Relaxed structures from a DFT study of randomly placed interstitial N atoms in RuAl (Pm-3m); 2.8 per 100 lattice sites

They can include metastable forms, forms that only their symmetry keeps from distorting, and reference structures, such as a clean host or a free molecule. Many lattices were held, and may come from another functional. Learned potentials proposed many of the starting structures, and made any amorphous part.

A periodic cell (106 Al, 6 N and 106 Ru atoms), relaxed in PBEsol with the lattice free:
218
Lattice="0.0008 -12.0384 5.9507 2.9937 -6.0193 -11.9011 14.9604 3.0081 2.974" pbc="T T T"
Al 4.532 -7.872 -10.425
N 4.46 -6.041 -10.442
Ru 2.967 -6.09 -8.963
Ru 2.961 -9.09 -8.931
Ru 6.054 -9.059 -8.876
Ru 5.962 -6.086 -8.948
Ru 8.965 -6.013 -8.945
Ru 11.998 -6.038 -8.908
Al 4.484 -13.513 -7.454
Al 16.392 -4.568 -7.464
Al 4.519 -10.547 -7.42
Al 7.537 -10.546 -7.411
Al 10.477 -10.534 -7.433
Al 4.483 -7.63 -7.413
Al 7.503 -7.542 -7.423
Al 10.482 -7.522 -7.443
Al 13.423 -7.545 -7.432
Al 4.462 -4.875 -7.401
Al 7.45 -4.546 -7.435
Al 10.5 -4.514 -7.441
Al 13.469 -4.512 -7.443
Ru 2.939 -14.987 -5.962
Ru 5.97 -14.979 -5.975
Ru 2.967 -12.027 -5.979
Ru 6.007 -12.034 -5.955
Ru 8.986 -6.027 -5.983
Ru 11.962 -6.024 -5.953
Ru 5.96 -3.003 -5.953
Ru 8.959 -3.011 -5.986
Ru 11.971 -3.015 -5.953
Ru 14.977 -3.034 -5.955
Ru 9.005 -12.07 -5.938
Ru 11.965 -12.039 -5.946
Ru 2.98 -9.062 -5.946
Ru 6.01 -9.053 -5.916
Ru 14.9 -9.061 -5.926
Ru 9.004 -9.039 -5.943
Ru 11.952 -9.04 -5.939
Ru 2.947 -6.085 -5.937
Ru 6.014 -6.071 -5.941
Ru 14.906 -6.022 -5.933
Ru 2.955 -3.006 -5.942
N 8.984 -16.563 -4.468
Al 7.158 -16.507 -4.461
Al 4.42 -16.241 -4.506
Al 4.462 -13.468 -4.482
Al 7.478 -13.537 -4.465
Al 4.486 -10.56 -4.481
Al 7.518 -10.544 -4.465
Al 16.418 -10.511 -4.47
Al 4.492 -7.521 -4.476
Al 7.519 -7.541 -4.464
Al 10.464 -7.53 -4.461
Al 13.432 -7.535 -4.452
Al 16.397 -7.542 -4.451
Al 1.477 -4.556 -4.474
Al 16.446 -4.574 -4.475
Al 4.483 -4.547 -4.474
Al 7.506 -4.502 -4.504
Al 10.453 -4.526 -4.496
Al 13.445 -4.524 -4.468
Al 16.44 -1.559 -4.461
Al 10.474 -1.525 -4.476
Al 13.476 -1.55 -4.47
Al 10.512 -13.546 -4.447
Al 13.462 -13.514 -4.437
Al 10.47 -10.543 -4.444
Al 13.433 -10.548 -4.438
Ru 8.96 -15.061 -2.982
Ru 14.982 -15.025 -2.971
Ru 8.99 -12.066 -2.971
Ru 2.946 -12.025 -3.003
Ru 6.019 -12.03 -3.004
Ru 14.95 -12.022 -2.962
Ru 3.014 -9.027 -2.965
Ru 5.993 -9.031 -2.967
Ru 8.966 -9.038 -2.966
Ru 11.955 -9.034 -2.961
Ru 14.927 -9.033 -2.965
Ru 2.976 -6.005 -3.014
Ru 6.045 -5.983 -3.036
Ru 8.982 -6.014 -2.99
Ru 11.95 -6.031 -2.979
Ru 14.935 -6.036 -2.979
Ru 11.943 -3.059 -3.009
Ru 14.974 -3.072 -2.995
Ru 2.975 -3.013 -3.019
Ru 5.998 -3 -3.026
Ru 8.986 -3.015 -2.994
Ru 2.96 -15.024 -2.929
Ru 5.937 -15.007 -2.932
Ru 12.007 -15.019 -2.945
Ru 11.967 -12.037 -2.946
Al 7.495 -13.514 -1.476
Al 10.482 -13.547 -1.475
Al 13.486 -13.527 -1.453
Al 16.439 -13.511 -1.476
Al 4.471 -13.272 -1.463
Al 4.494 -10.791 -1.477
Al 7.508 -10.565 -1.483
Al 1.494 -10.523 -1.483
Al 10.471 -10.538 -1.473
Al 13.458 -10.539 -1.46
Al 16.424 -10.52 -1.483
N 4.51 -8.977 -1.483
Al 1.52 -7.505 -1.478
Al 7.501 -7.492 -1.498
Al 10.458 -7.529 -1.488
Al 13.453 -7.52 -1.481
Al 16.437 -7.523 -1.499
Al 4.545 -7.161 -1.523
Al 13.463 -4.567 -1.48
Al 16.443 -4.554 -1.476
Al 1.53 -4.526 -1.512
Al 4.533 -4.472 -1.533
Al 7.492 -4.488 -1.511
Al 10.459 -4.534 -1.5
Al 13.461 -1.844 -1.492
Al 1.487 -1.554 -1.512
Al 10.486 -1.557 -1.513
Al 4.502 -1.506 -1.522
Al 7.502 -1.497 -1.505
N 13.465 0 -1.497
N 4.446 -15.095 -1.441
Ru 3.05 -3.029 -0.055
Ru 8.99 -12.035 0.013
Ru 11.974 -12.038 0.033
Ru 14.976 -12.032 0.045
Ru 3.028 -9.014 -0.003
Ru 5.999 -9.023 -0.005
Ru 8.956 -9.027 -0.001
Ru 11.962 -9.018 0.002
Ru 14.951 -9.011 0.001
Ru 3.031 -6.011 -0.008
Ru 6.043 -5.973 0.015
Ru 8.965 -6.014 -0.01
Ru 11.959 -6.03 -0.005
Ru 14.983 -6.03 0.005
Ru 11.933 -3.07 0.012
Ru 14.977 -3.051 0.04
Ru 6.018 -2.976 -0.019
Ru 8.984 -3.014 -0.015
Ru 2.958 -0.025 -0.02
Ru 5.979 0.013 -0.002
Ru 9.045 -0.018 -0.041
Ru 11.974 -0.003 -0.028
Ru 14.932 -0.019 0.009
Ru 2.954 -12.015 0.059
Ru 6.026 -12.034 0.052
Al 1.473 -13.5 1.519
Al 4.481 -13.498 1.522
Al 7.51 -13.538 1.498
Al 1.487 -10.49 1.519
Al 4.5 -10.549 1.524
Al 7.507 -10.531 1.51
Al 10.478 -10.517 1.485
Al 13.468 -10.493 1.487
Al 16.423 -10.479 1.511
Al 1.543 -7.511 1.492
Al 4.533 -7.492 1.497
Al 7.485 -7.52 1.49
Al 10.451 -7.508 1.467
Al 13.471 -7.495 1.487
Al 1.826 -4.552 1.507
Al 4.562 -4.505 1.487
Al 7.5 -4.488 1.495
Al 10.435 -4.55 1.481
Al 13.461 -4.54 1.488
Al 4.503 -1.554 1.467
Al 13.408 -1.566 1.471
Al 7.525 -1.496 1.474
Al 10.464 -1.525 1.469
Al 7.822 1.506 1.477
Al 10.509 1.538 1.474
Al 13.444 1.53 1.486
Ru 11.954 -8.979 2.945
Ru 11.917 -3.059 2.946
Ru 14.93 -0.054 2.934
Ru 11.929 0.003 2.917
Ru 2.972 -12.019 3.015
Ru 6.006 -12.028 3.003
Ru 9.025 -12.039 2.974
Ru 11.989 -12.041 2.973
Ru 14.967 -12.04 2.992
Ru 3.013 -9.003 2.96
Ru 6.004 -9.035 2.981
Ru 8.991 -9.014 2.971
Ru 14.977 -8.97 2.968
Ru 3.055 -6.041 3.013
Ru 6.016 -6.011 2.981
Ru 8.964 -6.022 2.976
Ru 11.959 -6.014 2.966
Ru 14.991 -5.977 2.983
Ru 6.01 -2.985 2.98
Ru 8.974 -3.012 2.976
Ru 14.96 -3.014 2.98
Ru 14.948 2.991 2.974
Al 10.492 -10.487 4.447
Al 10.48 -7.492 4.449
N 14.949 -1.539 4.447
Al 1.487 -10.454 4.462
Al 4.462 -10.513 4.457
Al 7.533 -10.533 4.452
Al 13.471 -10.195 4.474
Al 4.533 -7.53 4.466
Al 7.492 -7.528 4.459
Al 13.474 -7.461 4.469
Al 10.445 -4.528 4.464
Al 13.421 -4.52 4.457
Al 13.113 -1.524 4.45
Ru 9.018 -8.989 5.925
Ru 14.945 -3.006 5.938
Ru 6.006 -9.045 5.958
Ru 11.952 -8.967 5.969
Ru 14.978 -8.977 6.009
Ru 11.949 -6.004 5.958
Ru 14.949 -5.959 5.954
Al 13.461 -7.484 7.447

A periodic cell (106 Al, 6 N and 106 Ru atoms), relaxed in PBEsol with the lattice free:
218
Lattice="-2.9753 6.037 -11.9354 2.9768 -12.077 -5.9697 -14.8714 -3.0159 0" pbc="T T T"
Ru -14.854 -9.036 -17.89
Al -13.37 -7.544 -16.401
Al -10.415 -7.542 -16.366
Al -4.466 -7.509 -16.361
Al -4.465 -4.553 -16.394
Al -1.477 -4.553 -16.415
Al -7.464 -4.549 -16.382
Al -7.471 -7.513 -16.082
Ru -11.892 -9.054 -14.907
Ru -8.957 -9.072 -14.882
Ru -14.865 -6.057 -14.909
Ru -11.892 -6.047 -14.895
Ru -8.966 -6.011 -14.861
Ru -5.941 -6.007 -14.875
Ru -2.956 -6.03 -14.884
Ru 0.015 -6.031 -14.894
Ru -14.9 -3.096 -14.871
Ru -11.869 -3.058 -14.881
Ru -5.994 -3.065 -14.93
Ru -2.962 -3.067 -14.934
Ru -8.932 -3.033 -14.9
Al -13.375 -10.563 -13.433
Al -10.425 -10.569 -13.413
Al -10.429 -7.552 -13.394
Al -1.465 -7.562 -13.431
Al -13.38 -7.543 -13.412
Al -7.448 -7.529 -13.375
Al -4.454 -7.514 -13.412
Al -4.45 -4.553 -13.398
Al -13.362 -4.535 -13.407
Al -10.42 -4.533 -13.376
Al -7.451 -4.546 -13.39
Al -1.471 -4.509 -13.414
Al -4.494 -1.831 -13.432
Al -13.382 -1.553 -13.41
Al -1.498 -1.562 -13.406
Al -16.357 -1.519 -13.412
Al -10.401 -1.498 -13.412
Al -7.464 -1.537 -13.416
N -4.492 0.013 -13.401
Al -7.44 1.551 -13.446
Al -4.47 1.849 -13.419
Ru 0.035 -9.082 -11.971
Ru -14.867 0.021 -11.991
Ru -11.894 0.035 -11.972
Ru -11.926 -9.056 -11.919
Ru -2.96 -9.051 -11.94
Ru -8.941 -9.043 -11.919
Ru -5.974 -9.019 -11.91
Ru -14.838 -6.007 -11.936
Ru -11.904 -6.043 -11.909
Ru -8.939 -6.047 -11.905
Ru -5.93 -6.042 -11.907
Ru -2.943 -6.044 -11.907
Ru 0.009 -6.04 -11.91
Ru -5.983 -3.061 -11.902
Ru -14.89 -3.023 -11.93
Ru -11.895 -3.008 -11.92
Ru -8.933 -3.029 -11.919
Ru -2.973 -3.023 -11.919
Ru -8.892 0.036 -11.919
Ru -5.956 0.007 -11.919
Ru -2.997 0.009 -11.942
Ru -11.882 3.047 -11.935
Ru -14.831 3.053 -11.927
Ru -8.935 3.055 -11.944
Ru -6.001 3.086 -11.923
Ru -2.945 3.076 -11.942
Al -10.418 -10.572 -10.452
Al -7.447 -10.546 -10.467
Al -4.466 -10.533 -10.466
Al -16.357 -1.481 -10.463
Al -13.385 -1.471 -10.469
Al -10.41 -1.479 -10.468
Al -7.442 -1.544 -10.455
Al -7.438 1.573 -10.451
Al -4.463 1.581 -10.462
Al -4.45 4.567 -10.454
Al -13.374 -10.613 -10.441
Al -1.455 -7.871 -10.42
Al -10.431 -7.55 -10.416
Al -4.46 -7.575 -10.432
Al -13.373 -7.508 -10.413
Al -7.451 -7.53 -10.414
N -1.473 -6.036 -10.423
Al -10.436 -4.555 -10.431
Al -7.451 -4.578 -10.419
Al -13.375 -4.515 -10.428
Al -4.444 -4.535 -10.438
Al -1.451 -4.202 -10.399
Al -4.47 -1.543 -10.441
Al -1.487 -1.478 -10.426
Al -16.33 1.544 -10.45
Al -13.381 1.512 -10.449
Al -10.414 1.52 -10.433
Ru -8.918 -12.061 -8.968
Ru -5.956 -12.047 -9.028
Ru -11.926 -9.085 -8.954
Ru -8.925 -9.07 -8.956
Ru -5.952 -9.056 -8.953
Ru -5.918 -3.076 -8.981
Ru -14.867 -2.983 -8.971
Ru -11.894 -2.984 -8.976
Ru -8.947 -3.049 -8.996
Ru -14.87 0.022 -8.977
Ru -11.875 0.023 -8.963
Ru -8.908 0.014 -8.96
Ru -5.951 0.009 -8.989
Ru -3.011 0.016 -8.994
Ru -2.965 3.049 -8.978
Ru -5.924 3.067 -8.975
Ru -11.9 -12.085 -8.949
Ru -2.998 -9.097 -8.935
Ru 0.028 -9.115 -8.925
Ru -8.938 -6.058 -8.912
Ru -5.912 -6.058 -8.939
Ru -2.954 -6.058 -8.941
Ru -0.001 -6.063 -8.947
Ru -14.836 -5.991 -8.881
Ru -11.902 -6.038 -8.886
Ru -2.993 -2.998 -8.918
Ru -8.937 3.044 -8.946
Al -10.394 -10.603 -7.478
Al -7.417 -10.59 -7.489
Al -4.476 -10.585 -7.494
Al -1.497 -10.594 -7.471
Al -13.391 -7.602 -7.459
Al -10.415 -7.62 -7.472
Al -7.432 -7.567 -7.457
Al 1.469 -7.599 -7.462
Al -7.433 -4.576 -7.467
Al -10.416 -4.487 -7.48
Al -13.374 -4.445 -7.471
Al -7.407 -1.84 -7.496
Al -13.391 -1.458 -7.498
Al -10.396 -1.506 -7.497
Al -4.457 -1.532 -7.462
Al -1.493 -1.469 -7.475
N -7.426 -0.008 -7.496
Al -4.448 1.547 -7.493
Al -1.498 1.52 -7.516
Al -10.421 1.553 -7.456
Al -7.438 1.828 -7.467
Al -10.404 -13.552 -7.438
Al 1.488 -10.581 -7.423
Al -4.462 -7.571 -7.438
Al -1.503 -7.624 -7.449
Al -4.44 -4.556 -7.44
Al -1.479 -4.516 -7.444
Ru -11.889 -12.087 -5.963
Ru -8.883 -12.084 -5.965
Ru -5.939 -12.091 -5.969
Ru -2.986 -12.089 -5.974
Ru -0.035 -12.075 -5.963
Ru -11.899 -9.146 -6.011
Ru -8.894 -9.11 -5.997
Ru -5.952 -9.097 -5.968
Ru -2.991 -9.12 -5.962
Ru -0.013 -9.099 -5.964
Ru -8.967 -6.063 -5.95
Ru -5.979 -6.065 -5.964
Ru -2.966 -6.071 -5.97
Ru -0.034 -6.095 -5.993
Ru -11.896 -6.042 -5.989
Ru -5.908 -3.069 -5.965
Ru -14.893 -2.955 -6.014
Ru -8.921 -3.028 -5.991
Ru -2.928 -3.014 -5.972
Ru 0.039 -3 -5.956
Ru -11.898 -2.935 -6.026
Ru -14.879 0.005 -5.982
Ru -11.877 0.023 -5.989
Ru -8.908 0.016 -6.006
Ru -5.952 0.004 -6.015
Ru -2.989 0.013 -6.003
Al -10.393 -10.629 -4.468
Al -7.434 -10.582 -4.462
Al -13.391 -7.893 -4.487
Al -10.415 -7.921 -4.471
Al -7.425 -7.598 -4.473
Al -4.47 -7.567 -4.482
Al -1.509 -7.611 -4.485
Al 1.472 -7.617 -4.479
N -10.389 -6.067 -4.478
N -13.392 -6.035 -4.498
Al -4.427 -4.566 -4.49
Al -7.426 -4.525 -4.484
Al -1.489 -4.549 -4.489
Al -13.388 -4.17 -4.492
Al -10.45 -4.208 -4.488
Al -10.4 -1.465 -4.504
Al -7.422 -1.539 -4.537
Al -4.451 -1.5 -4.52
Al -13.386 -1.443 -4.492
Al -1.485 -1.438 -4.501
Al -4.443 1.493 -4.51
Al -1.486 1.509 -4.491
Ru -5.924 0.027 -3.066
Ru -2.975 -6.054 -2.965
Ru -0.038 -6.089 -2.955
Ru -11.896 -6.032 -2.972
Ru -8.963 -6.048 -3.006
Ru -5.952 -6.048 -2.989
Ru -14.885 -2.96 -2.961
Ru -8.916 -3.016 -3.002
Ru -5.909 -3.042 -3.038
Ru -2.956 -2.976 -3.033
Ru 0.055 -2.969 -3.022
Ru -11.899 -2.937 -2.953
Ru -2.968 0.013 -2.998
Al -7.407 -1.484 -1.841
Al -4.459 -1.49 -1.554
Al -10.403 -4.47 -1.492
Al -7.42 -4.528 -1.526
Al -13.369 -4.449 -1.476
Al -10.391 -1.475 -1.528
Al -1.488 -1.449 -1.488
N -7.435 -1.503 -0.01

A periodic cell (106 Al, 6 N and 106 Ru atoms), relaxed in PBEsol with the lattice free:
218
Lattice="0.0022 -5.9809 11.9956 -8.9518 8.9831 6.0021 -11.9376 -8.9815 -3.0062" pbc="T T T"
Al -10.454 -7.446 -1.517
Al -13.423 -7.457 -1.436
Ru -14.932 -5.958 0.043
Ru -8.932 -5.978 0.01
Ru -11.911 -5.949 0.045
Ru -8.971 -3.019 -0.033
Ru -5.934 -3.011 -0.003
Ru -11.87 -8.922 0.05
Al -13.432 -7.488 1.508
Al -16.446 -4.474 1.503
Al -13.438 -4.457 1.523
Al -10.429 -4.474 1.52
Al -7.463 -4.471 1.532
Al -4.472 -4.445 1.514
Al -10.411 -1.49 1.504
Al -7.462 -1.503 1.474
Al -4.492 -1.481 1.532
Al -4.473 1.504 1.528
Al -10.436 -7.445 1.572
Al -13.417 -1.489 1.808
Al -1.475 -1.412 1.839
Al -7.462 -7.461 1.858
Ru -11.921 -9.003 2.992
Ru -14.944 -5.969 3.01
Ru -11.969 -5.959 3.028
Ru -5.911 -5.95 3.03
Ru -17.95 -2.962 2.982
Ru -14.994 -2.97 2.99
Ru -11.886 -2.977 3.008
Ru -8.944 -2.984 3.006
Ru -5.975 -2.985 3.004
Ru -17.967 0.009 2.962
Ru -14.937 0.029 2.989
Ru -11.897 0.026 3.026
Ru -8.936 -0.002 3.002
Ru -5.987 0.011 3.003
Ru -8.942 2.986 3.015
Ru -5.978 2.988 3.001
Ru -8.965 -8.988 3.085
Ru -8.991 -5.952 3.078
Ru -3.018 -2.956 3.05
Ru -3.022 0.045 3.054
Al -16.449 1.537 4.185
Al -13.452 -10.535 4.473
Al -10.453 -10.502 4.506
Al -13.468 -7.811 4.491
Al -10.488 -7.505 4.512
Al -7.415 -7.47 4.547
N -13.476 -5.978 4.487
Al -7.451 -4.491 4.512
Al -4.457 -4.468 4.507
Al -16.466 -4.439 4.502
Al -10.448 -4.449 4.538
Al -13.464 -4.141 4.513
Al -19.387 -1.454 4.525
Al -16.45 -1.458 4.466
Al -10.426 -1.49 4.516
Al -7.454 -1.512 4.495
Al -4.519 -1.489 4.508
Al -1.487 -1.478 4.546
Al -13.456 -1.439 4.52
Al -13.415 1.512 4.487
Al -10.422 1.482 4.519
Al -7.463 1.506 4.514
Al -4.512 1.522 4.524
Al -13.4 4.487 4.504
Al -10.431 4.513 4.458
Al -7.453 4.504 4.485
Ru -11.946 -11.998 5.971
Ru -11.968 -9.059 5.984
Ru -14.98 -9.042 6.003
Ru -8.951 -8.973 6.018
Ru -14.953 -5.967 5.971
Ru -12 -5.954 5.97
Ru -8.974 -5.996 6.018
Ru -5.924 -5.963 5.979
Ru -8.936 -3.015 6.006
Ru -5.971 -2.999 5.999
Ru -2.991 -2.99 5.992
Ru -17.91 -2.932 6.004
Ru -14.976 -2.904 6.02
Ru -11.927 -2.945 6.024
Ru -14.946 0.04 6.017
Ru -11.97 -0.008 5.991
Ru -8.917 -0.031 5.983
Ru -5.985 -0.009 6.005
Ru -3.035 -0.024 5.978
Ru -17.896 0.052 6.021
N -16.405 1.533 6.023
Ru -14.903 2.999 6.014
Ru -11.937 3.025 6.019
Ru -8.958 3.031 6.013
Ru -5.988 3.009 6.009
Ru -11.929 6.041 5.98
Ru -8.939 6.042 5.973
N -10.436 7.522 5.997
Al -13.502 -7.531 7.442
Al -13.455 -10.524 7.489
Al -10.479 -10.509 7.473
Al -16.44 -7.493 7.462
Al -10.783 -7.5 7.467
N -8.951 -7.492 7.5
Al -7.118 -7.489 7.491
Al -4.414 -7.483 7.465
Al -16.444 -4.454 7.463
Al -10.462 -4.468 7.482
Al -7.428 -4.498 7.49
Al -4.467 -4.483 7.471
Al -1.487 -4.493 7.459
Al -13.461 -4.425 7.479
Al -19.354 -1.467 7.534
Al -13.438 -1.482 7.514
Al -10.417 -1.533 7.512
Al -7.457 -1.527 7.502
Al -4.498 -1.52 7.49
Al -10.431 1.168 7.507
Al -13.416 1.475 7.541
Al -7.457 1.473 7.498
Al -4.511 1.471 7.498
N -10.437 3.001 7.496
Al -7.448 4.546 7.512
Al -16.433 -1.457 7.559
Al -10.432 4.829 7.557
Ru -14.964 -5.953 8.913
Ru -2.992 -5.958 8.947
Ru -11.96 -5.939 8.949
Ru -11.951 -12.004 8.986
Ru -8.975 -11.908 8.954
Ru -14.971 -9.034 8.954
Ru -11.956 -9.046 8.984
Ru -8.952 -8.973 8.976
Ru -5.912 -9.009 9.004
Ru -17.899 -5.985 8.968
Ru -8.942 -6.011 8.978
Ru -5.927 -5.964 9.013
Ru -20.869 -2.995 8.99
Ru -17.896 -2.989 9.005
Ru -14.935 -2.981 8.994
Ru -11.933 -2.998 8.993
Ru -8.936 -3.043 9.004
Ru -5.966 -3.018 8.998
Ru -2.995 -3.013 8.983
Ru -11.942 -0.046 9.036
Ru -8.914 -0.049 9.027
Ru -5.979 -0.028 8.998
Ru -11.91 3.007 8.994
Ru -8.949 3.001 8.987
Ru -5.981 3.001 8.985
Ru -14.884 -0.021 9.054
Ru -8.9 6.028 9.062
Al -13.465 -7.483 10.138
Al -16.421 -7.479 10.437
Al -13.446 -10.513 10.485
Al -10.459 -10.483 10.486
Al -7.443 -10.454 10.472
Al -10.47 -7.488 10.46
Al -7.417 -7.492 10.509
Al -4.47 -7.469 10.461
Al -19.37 -4.481 10.466
Al -16.411 -4.488 10.476
Al -13.445 -4.482 10.457
Al -10.447 -4.511 10.478
Al -7.446 -4.517 10.507
Al -4.459 -4.49 10.502
Al -1.492 -4.489 10.453
Al -13.403 -1.553 10.516
Al -4.503 -1.552 10.5
Al -16.397 -1.506 10.523
Al -10.424 -1.539 10.502
Al -7.446 -1.541 10.506
Al -13.392 1.496 10.501
Al -10.423 1.461 10.494
Al -7.452 1.492 10.483
Al -10.43 4.528 10.509
Al -7.433 4.497 10.496
Ru -14.922 -8.959 11.983
Ru -11.957 -8.958 11.988
N -13.435 -7.481 11.97
Ru -17.881 -5.976 11.955
Ru -14.912 -5.994 11.972
Ru -11.95 -5.999 11.982
Ru -8.968 -5.999 11.962
Ru -5.934 -5.985 12.001
Ru -2.966 -5.975 12.006
Ru -0.003 -5.968 11.984
Ru -17.899 -2.97 11.986
Ru -14.905 -3.028 11.99
Ru -11.914 -3.048 11.994
Ru -8.941 -3.018 11.995
Ru -5.966 -3.015 12.004
Ru -2.984 -3.033 12.007
Ru -14.864 -0.03 11.976
Ru -11.907 -0.027 11.981
Ru -8.929 -0.023 11.983
Ru -5.967 -0.013 11.981
Ru -11.91 2.999 11.956
Ru -8.933 2.996 11.955
Al -10.424 1.499 13.433
Al -16.448 -7.454 13.493
Al -19.391 -4.476 13.458
Al -16.422 -4.477 13.457
Al -13.411 -4.481 13.52
Al -10.422 -4.5 13.498
Al -7.464 -4.504 13.486
Al -16.365 -1.502 13.477
Al -13.394 -1.526 13.463
Al -10.428 -1.525 13.478
Al -7.44 -1.524 13.48
Al -4.473 -1.518 13.494
Al -7.44 1.502 13.463
Ru -8.912 -0.021 14.936
Ru -8.916 3.027 14.933
Ru -14.884 -2.959 14.972
Ru -11.911 -2.994 15.014
Ru -11.94 -0.022 14.952
Ru -5.941 0 14.966
Al -10.423 1.509 16.151
Al -7.445 1.516 16.415
